Relaxed structures from a DFT study of HexSH adsorbed on hydroxylated anatase TiO2(001), with 4.7 terminal OH per nm²

They can include metastable forms and reference structures, such as a clean host or a free molecule. Learned potentials proposed many of the starting structures, and made any amorphous part.

A slab (C6H26O78STi36), relaxed in r2SCAN+rVV10 with the first 63 atoms held:
147
Lattice="11.3252 0 0 0 11.3252 0 0 0 36" pbc="T T F"
H 8.209 0.358 5
H 1.219 0.565 5.51
H 5.074 3.08 5.616
O 7.602 0.597 5.709
H 11.316 2.146 5.725
O 0.296 0.587 5.818
O 3.492 0.589 5.821
H 3.692 1.567 5.768
H 7.426 2.144 5.76
O 11.254 3.138 5.788
O 4.137 3.077 5.883
O 7.269 3.125 5.881
O 0.017 5.879 6.621
O 3.733 5.895 6.627
O 7.56 5.909 6.598
O 11.28 9.149 6.622
O 3.805 9.166 6.598
O 7.571 9.197 6.658
Ti 11.31 4.165 7.205
Ti 3.755 10.856 7.22
Ti 7.536 10.867 7.233
Ti 3.772 4.221 7.28
Ti 7.527 4.213 7.252
Ti 11.322 10.812 7.269
Ti -0.001 7.499 7.414
Ti 3.772 7.538 7.405
Ti 7.549 7.511 7.417
O 9.453 11.131 7.65
O 5.666 11.151 7.643
O 1.909 3.917 7.657
O 9.411 4.004 7.693
O 5.644 4.198 7.778
O 5.663 7.532 7.775
O 9.434 7.519 7.785
O 1.884 7.566 7.78
O 1.871 10.9 7.752
O 3.765 3.738 9.233
O 7.541 3.722 9.218
O 11.323 3.737 9.187
O 7.551 11.246 9.197
O 11.315 11.25 9.237
O 3.781 11.277 9.204
O 3.774 7.502 9.328
O 7.546 7.479 9.333
O 11.324 7.494 9.337
Ti 1.874 3.714 9.639
Ti 9.431 3.734 9.633
Ti 5.655 11.305 9.639
Ti 9.438 11.298 9.65
Ti 5.659 3.75 9.663
Ti 1.887 7.501 9.727
Ti 5.658 7.518 9.728
Ti 9.437 7.51 9.728
Ti 1.89 11.271 9.658
O 1.877 1.839 10.058
O 5.665 1.846 10.059
O 9.434 1.844 10.06
O 1.883 5.615 10.093
O 5.657 5.631 10.125
O 9.435 5.617 10.103
O 1.894 9.389 10.119
O 5.66 9.404 10.093
O 9.427 9.398 10.096
O 5.642 11.287 11.615
O 9.442 11.293 11.636
O 1.912 3.721 11.654
O 5.669 3.722 11.692
O 9.396 3.722 11.668
O 1.863 7.51 11.681
O 5.656 7.522 11.697
O 9.447 7.506 11.694
O 1.87 11.296 11.663
Ti 5.645 9.412 12.033
Ti 9.45 9.411 12.035
Ti 5.652 1.835 12.083
Ti 1.895 1.867 12.091
Ti 9.425 1.862 12.081
Ti 1.893 5.606 12.088
Ti 5.673 5.593 12.117
Ti 9.437 5.593 12.121
Ti 1.837 9.412 12.056
O 3.749 9.414 12.437
O 7.541 9.4 12.425
O 3.767 1.812 12.528
O 7.545 1.781 12.487
O 11.319 1.847 12.502
O 0.003 5.55 12.51
O 3.794 5.641 12.51
O 11.306 9.403 12.465
O 7.544 5.643 12.565
O 5.676 1.559 14.014
O 1.915 5.901 13.99
O 1.853 9.403 14.024
O 9.428 9.427 13.988
O 5.648 9.471 13.988
O 9.409 1.757 14.064
O 1.884 1.87 14.094
O 5.641 5.751 14.116
O 9.455 5.753 14.074
Ti 3.741 9.438 14.334
Ti 7.528 9.389 14.331
Ti 11.278 9.407 14.442
Ti 7.555 1.394 14.46
Ti 0.023 1.549 14.465
Ti 3.785 1.468 14.523
Ti 0.027 5.977 14.487
Ti 3.787 6.076 14.478
Ti 7.564 6.027 14.554
O 0.058 11.204 14.939
O 0.021 7.668 15
O 3.797 7.766 15.077
O 7.544 7.75 15.102
O 3.708 11.098 15.109
O 7.587 11.06 15.101
O 3.452 5.001 15.946
O 4.003 2.481 15.965
O 7.372 2.462 15.967
O 11.124 2.523 16.048
H 3.857 3.467 16.033
O 0.299 5.039 15.991
O 7.601 5.042 16.011
H 7.573 4.049 16.058
H 0.145 4.057 16.094
H 2.507 4.988 16.183
H 6.499 2.37 16.381
H 10.248 2.49 16.45
H 1.839 8.138 16.794
S 10.36 9.425 17.02
H 4.031 9.463 17.234
H 5.95 11.118 17.204
H 1.767 10.522 17.416
H 10.86 10.577 17.496
H 11.042 7.284 17.663
H 3.676 0.616 17.759
C 1.562 8.412 17.816
C 0.058 8.267 17.992
C 5.679 0.019 18.239
C 2.114 9.79 18.156
C 3.637 9.838 18.187
C 4.173 11.241 18.437
H 6.044 1.022 18.471
H 2.027 7.662 18.467
H 6.218 10.641 18.88
H 11.086 8.399 19.035
H 4.015 9.148 18.951
H 1.721 10.119 19.128
H 3.906 0.226 19.453

A slab (C6H26O78STi36), relaxed in r2SCAN+rVV10 with the first 63 atoms held:
147
Lattice="11.3252 0 0 0 11.3252 0 0 0 36" pbc="T T F"
H 8.209 0.358 5
H 1.219 0.565 5.51
H 5.074 3.08 5.616
O 7.602 0.597 5.709
H 11.316 2.146 5.725
O 0.296 0.587 5.818
O 3.492 0.589 5.821
H 3.692 1.567 5.768
H 7.426 2.144 5.76
O 11.254 3.138 5.788
O 4.137 3.077 5.883
O 7.269 3.125 5.881
O 0.017 5.879 6.621
O 3.733 5.895 6.627
O 7.56 5.909 6.598
O 11.28 9.149 6.622
O 3.805 9.166 6.598
O 7.571 9.197 6.658
Ti 11.31 4.165 7.205
Ti 3.755 10.856 7.22
Ti 7.536 10.867 7.233
Ti 3.772 4.221 7.28
Ti 7.527 4.213 7.252
Ti 11.322 10.812 7.269
Ti -0.001 7.499 7.414
Ti 3.772 7.538 7.405
Ti 7.549 7.511 7.417
O 9.453 11.131 7.65
O 5.666 11.151 7.643
O 1.909 3.917 7.657
O 9.411 4.004 7.693
O 5.644 4.198 7.778
O 5.663 7.532 7.775
O 9.434 7.519 7.785
O 1.884 7.566 7.78
O 1.871 10.9 7.752
O 3.765 3.738 9.233
O 7.541 3.722 9.218
O 11.323 3.737 9.187
O 7.551 11.246 9.197
O 11.315 11.25 9.237
O 3.781 11.277 9.204
O 3.774 7.502 9.328
O 7.546 7.479 9.333
O 11.324 7.494 9.337
Ti 1.874 3.714 9.639
Ti 9.431 3.734 9.633
Ti 5.655 11.305 9.639
Ti 9.438 11.298 9.65
Ti 5.659 3.75 9.663
Ti 1.887 7.501 9.727
Ti 5.658 7.518 9.728
Ti 9.437 7.51 9.728
Ti 1.89 11.271 9.658
O 1.877 1.839 10.058
O 5.665 1.846 10.059
O 9.434 1.844 10.06
O 1.883 5.615 10.093
O 5.657 5.631 10.125
O 9.435 5.617 10.103
O 1.894 9.389 10.119
O 5.66 9.404 10.093
O 9.427 9.398 10.096
O 5.655 11.287 11.603
O 9.441 11.297 11.64
O 1.877 3.721 11.673
O 5.67 3.721 11.694
O 9.421 3.727 11.676
O 1.889 7.51 11.674
O 5.656 7.518 11.7
O 9.431 7.509 11.687
O 1.88 11.292 11.653
Ti 1.887 9.41 12.039
Ti 5.661 9.409 12.03
Ti 9.433 9.416 12.03
Ti 5.658 1.827 12.08
Ti 1.882 1.855 12.107
Ti 9.433 1.87 12.093
Ti 1.877 5.606 12.098
Ti 5.667 5.587 12.124
Ti 9.429 5.604 12.126
O -0.001 9.386 12.427
O 3.773 9.424 12.436
O 7.547 9.411 12.423
O 3.77 1.841 12.526
O 7.554 1.814 12.517
O 11.311 1.829 12.54
O 3.777 5.617 12.531
O 11.32 5.595 12.539
O 7.537 5.625 12.574
O 5.668 1.414 13.976
O 1.892 6.005 14.001
O 1.884 9.411 13.995
O 9.436 9.417 13.975
O 5.662 9.483 13.982
O 1.888 1.655 14.069
O 9.414 1.734 14.1
O 5.631 5.775 14.117
O 9.445 5.864 14.066
Ti 7.549 9.406 14.346
Ti 11.324 9.398 14.342
Ti 3.777 9.43 14.354
Ti 3.786 1.399 14.496
Ti 7.542 1.391 14.484
Ti 11.307 1.437 14.514
Ti 0.004 6.077 14.513
Ti 3.772 6.091 14.48
Ti 7.554 6.057 14.561
O 3.815 7.774 15.107
O 7.524 7.777 15.126
O 11.302 7.778 15.139
O 7.605 11.054 15.142
O 11.308 11.085 15.087
O 3.722 11.05 15.189
O 4.046 2.49 15.876
O 7.165 2.516 15.888
O 0.2 5.018 15.916
O 3.433 4.975 15.92
O 0.05 2.462 16.023
H 3.836 3.469 15.953
H 0.077 4.028 16.011
O 7.613 5.061 16.004
H 6.223 2.523 16.139
H 7.546 4.071 16.06
H 2.5 4.995 16.197
H 0.681 2.16 16.733
H 1.394 10.047 17.112
H 2.539 7.736 17.319
H 11.25 9.14 17.407
H 2.658 0.519 17.503
H 10.806 0.158 17.833
H 1.029 6.974 17.777
C 0.713 9.715 17.906
S 2.106 1.525 18.204
C 1.907 7.491 18.18
H 2.987 5.654 18.628
C 0.058 10.921 18.573
C 1.457 8.783 18.855
C 2.663 6.569 19.127
C 1.013 0.543 19.288
H 2.336 9.289 19.274
H 10.668 10.559 19.321
H 3.557 7.059 19.52
H 0.809 8.54 19.707
H 0.454 1.305 19.833
H 1.635 0.018 20.013
H 2.039 6.285 19.978

A slab (C6H26O78STi36), relaxed in r2SCAN+rVV10 with the first 63 atoms held:
147
Lattice="11.3252 0 0 0 11.3252 0 0 0 36" pbc="T T F"
H 8.209 0.358 5
H 1.219 0.565 5.51
H 5.074 3.08 5.616
O 7.602 0.597 5.709
H 11.316 2.146 5.725
O 0.296 0.587 5.818
O 3.492 0.589 5.821
H 3.692 1.567 5.768
H 7.426 2.144 5.76
O 11.254 3.138 5.788
O 4.137 3.077 5.883
O 7.269 3.125 5.881
O 0.017 5.879 6.621
O 3.733 5.895 6.627
O 7.56 5.909 6.598
O 11.28 9.149 6.622
O 3.805 9.166 6.598
O 7.571 9.197 6.658
Ti 11.31 4.165 7.205
Ti 3.755 10.856 7.22
Ti 7.536 10.867 7.233
Ti 3.772 4.221 7.28
Ti 7.527 4.213 7.252
Ti 11.322 10.812 7.269
Ti -0.001 7.499 7.414
Ti 3.772 7.538 7.405
Ti 7.549 7.511 7.417
O 9.453 11.131 7.65
O 5.666 11.151 7.643
O 1.909 3.917 7.657
O 9.411 4.004 7.693
O 5.644 4.198 7.778
O 5.663 7.532 7.775
O 9.434 7.519 7.785
O 1.884 7.566 7.78
O 1.871 10.9 7.752
O 3.765 3.738 9.233
O 7.541 3.722 9.218
O 11.323 3.737 9.187
O 7.551 11.246 9.197
O 11.315 11.25 9.237
O 3.781 11.277 9.204
O 3.774 7.502 9.328
O 7.546 7.479 9.333
O 11.324 7.494 9.337
Ti 1.874 3.714 9.639
Ti 9.431 3.734 9.633
Ti 5.655 11.305 9.639
Ti 9.438 11.298 9.65
Ti 5.659 3.75 9.663
Ti 1.887 7.501 9.727
Ti 5.658 7.518 9.728
Ti 9.437 7.51 9.728
Ti 1.89 11.271 9.658
O 1.877 1.839 10.058
O 5.665 1.846 10.059
O 9.434 1.844 10.06
O 1.883 5.615 10.093
O 5.657 5.631 10.125
O 9.435 5.617 10.103
O 1.894 9.389 10.119
O 5.66 9.404 10.093
O 9.427 9.398 10.096
O 5.648 11.283 11.606
O 9.447 11.295 11.64
O 1.912 3.723 11.655
O 5.675 3.723 11.695
O 9.396 3.724 11.669
O 1.863 7.509 11.684
O 5.657 7.524 11.697
O 9.438 7.509 11.692
O 1.864 11.295 11.664
Ti 5.641 9.41 12.03
Ti 9.443 9.414 12.035
Ti 5.661 1.827 12.078
Ti 1.895 1.866 12.096
Ti 9.436 1.867 12.09
Ti 1.89 5.602 12.09
Ti 5.672 5.59 12.117
Ti 9.428 5.596 12.119
Ti 1.837 9.412 12.056
O 3.748 9.421 12.438
O 7.538 9.413 12.427
O 3.776 1.822 12.515
O 7.555 1.794 12.502
O 11.322 1.861 12.518
O 3.793 5.647 12.513
O 11.322 5.553 12.508
O 11.302 9.395 12.466
O 7.538 5.649 12.569
O 5.677 1.459 13.982
O 1.91 5.861 14
O 1.851 9.398 14.019
O 9.426 9.416 13.994
O 5.643 9.463 13.991
O 1.903 1.832 14.078
O 9.417 1.755 14.085
O 5.641 5.757 14.123
O 9.446 5.778 14.067
Ti 3.734 9.431 14.338
Ti 7.517 9.402 14.332
Ti 11.271 9.384 14.433
Ti 3.793 1.446 14.503
Ti 7.557 1.394 14.47
Ti 0.025 1.526 14.492
Ti 0.019 5.963 14.481
Ti 3.785 6.068 14.48
Ti 7.562 6.043 14.562
O 0.066 11.188 14.946
O 0.037 7.659 14.997
O 3.783 7.755 15.079
O 7.554 7.768 15.13
O 3.698 11.082 15.119
O 7.606 11.051 15.126
O 4.09 2.492 15.915
O 7.207 2.502 15.9
H 3.892 3.47 15.996
O 0.219 5.005 15.975
O 3.468 4.986 15.954
O 7.613 5.059 16.017
O 11.288 2.458 16.103
H 0.081 4.03 16.129
H 7.553 4.067 16.065
H 6.266 2.492 16.155
H 2.526 4.96 16.196
H 1.784 8.115 16.823
H 10.903 2.043 16.882
H 9.266 8.751 16.882
S 10.376 9.478 17.107
H 5.79 11.106 17.201
H 3.883 9.458 17.254
H 1.586 10.476 17.52
H 10.997 7.201 17.554
H 3.513 0.599 17.758
C 1.48 8.348 17.848
C 11.303 8.154 17.983
C 5.526 0.033 18.232
C 1.985 9.735 18.226
C 3.505 9.828 18.216
H 5.881 1.047 18.425
C 4.023 11.242 18.443
H 1.959 7.596 18.486
H 6.077 10.681 18.889
H 10.991 8.2 19.028
H 3.92 9.149 18.971
H 1.604 10.018 19.216
H 3.759 0.238 19.457

A slab (C6H26O78STi36), relaxed in r2SCAN+rVV10 with the first 63 atoms held:
147
Lattice="11.3252 0 0 0 11.3252 0 0 0 36" pbc="T T F"
H 8.209 0.358 5
H 1.219 0.565 5.51
H 5.074 3.08 5.616
O 7.602 0.597 5.709
H 11.316 2.146 5.725
O 0.296 0.587 5.818
O 3.492 0.589 5.821
H 3.692 1.567 5.768
H 7.426 2.144 5.76
O 11.254 3.138 5.788
O 4.137 3.077 5.883
O 7.269 3.125 5.881
O 0.017 5.879 6.621
O 3.733 5.895 6.627
O 7.56 5.909 6.598
O 11.28 9.149 6.622
O 3.805 9.166 6.598
O 7.571 9.197 6.658
Ti 11.31 4.165 7.205
Ti 3.755 10.856 7.22
Ti 7.536 10.867 7.233
Ti 3.772 4.221 7.28
Ti 7.527 4.213 7.252
Ti 11.322 10.812 7.269
Ti -0.001 7.499 7.414
Ti 3.772 7.538 7.405
Ti 7.549 7.511 7.417
O 9.453 11.131 7.65
O 5.666 11.151 7.643
O 1.909 3.917 7.657
O 9.411 4.004 7.693
O 5.644 4.198 7.778
O 5.663 7.532 7.775
O 9.434 7.519 7.785
O 1.884 7.566 7.78
O 1.871 10.9 7.752
O 3.765 3.738 9.233
O 7.541 3.722 9.218
O 11.323 3.737 9.187
O 7.551 11.246 9.197
O 11.315 11.25 9.237
O 3.781 11.277 9.204
O 3.774 7.502 9.328
O 7.546 7.479 9.333
O 11.324 7.494 9.337
Ti 1.874 3.714 9.639
Ti 9.431 3.734 9.633
Ti 5.655 11.305 9.639
Ti 9.438 11.298 9.65
Ti 5.659 3.75 9.663
Ti 1.887 7.501 9.727
Ti 5.658 7.518 9.728
Ti 9.437 7.51 9.728
Ti 1.89 11.271 9.658
O 1.877 1.839 10.058
O 5.665 1.846 10.059
O 9.434 1.844 10.06
O 1.883 5.615 10.093
O 5.657 5.631 10.125
O 9.435 5.617 10.103
O 1.894 9.389 10.119
O 5.66 9.404 10.093
O 9.427 9.398 10.096
O 5.65 11.285 11.602
O 9.441 11.296 11.637
O 1.876 3.722 11.67
O 5.666 3.722 11.694
O 9.424 3.724 11.679
O 1.889 7.511 11.674
O 5.657 7.518 11.699
O 9.429 7.509 11.688
O 1.878 11.295 11.657
Ti 1.885 9.413 12.039
Ti 5.657 9.409 12.03
Ti 9.43 9.414 12.029
Ti 5.652 1.828 12.076
Ti 1.881 1.862 12.106
Ti 9.434 1.864 12.099
Ti 1.882 5.61 12.098
Ti 5.666 5.588 12.125
Ti 9.432 5.599 12.126
O 3.77 9.422 12.435
O 7.544 9.41 12.425
O 11.321 9.384 12.426
O 3.763 1.843 12.529
O 7.549 1.815 12.508
O 11.314 1.828 12.548
O 3.779 5.618 12.532
O 11.323 5.594 12.538
O 7.539 5.623 12.576
O 5.665 1.407 13.964
O 1.897 6.005 13.999
O 1.881 9.412 13.993
O 9.432 9.428 13.977
O 5.66 9.466 13.982
O 1.888 1.713 14.09
O 9.405 1.686 14.091
O 5.633 5.783 14.119
O 9.448 5.856 14.067
Ti 7.545 9.399 14.347
Ti 11.319 9.397 14.339
Ti 3.772 9.434 14.354
Ti 0.006 1.441 14.525
Ti 3.787 1.417 14.506
Ti 7.535 1.38 14.468
Ti 0.009 6.071 14.51
Ti 3.772 6.096 14.488
Ti 7.557 6.052 14.56
O 3.807 7.777 15.114
O 7.534 7.771 15.133
O 11.3 7.774 15.124
O 7.582 11.048 15.146
O 11.313 11.088 15.087
O 3.728 11.061 15.163
O 4.118 2.512 15.873
O 7.134 2.499 15.884
O 0.218 5.015 15.915
O 3.443 4.984 15.927
O 11.27 2.472 16.023
H 3.874 3.481 15.96
H 0.096 4.024 16.008
H 7.509 4.048 16.019
O 7.614 5.037 15.996
H 6.171 2.53 16.064
H 2.519 5.004 16.231
H 10.72 2.228 16.818
H 9.699 10.915 16.907
H 0.441 9.532 17.229
H 2.33 7.833 17.39
H 7.696 0.751 17.75
H 10.629 8.323 17.795
H 8.634 9.82 17.77
C 9.322 10.664 17.902
H 1.179 6.629 17.967
H 8.622 2.896 18.143
C 11.298 9.123 18.134
C 1.845 7.435 18.286
C 8.511 0.509 18.43
S 9.54 2.026 18.593
C 10.48 10.227 18.791
H 2.622 7.004 18.919
C 1.062 8.524 19.012
H 11.133 11.082 19.006
H 1.742 9.317 19.342
H 8.099 0.292 19.416
H 10.093 9.883 19.758
H 0.608 8.111 19.919
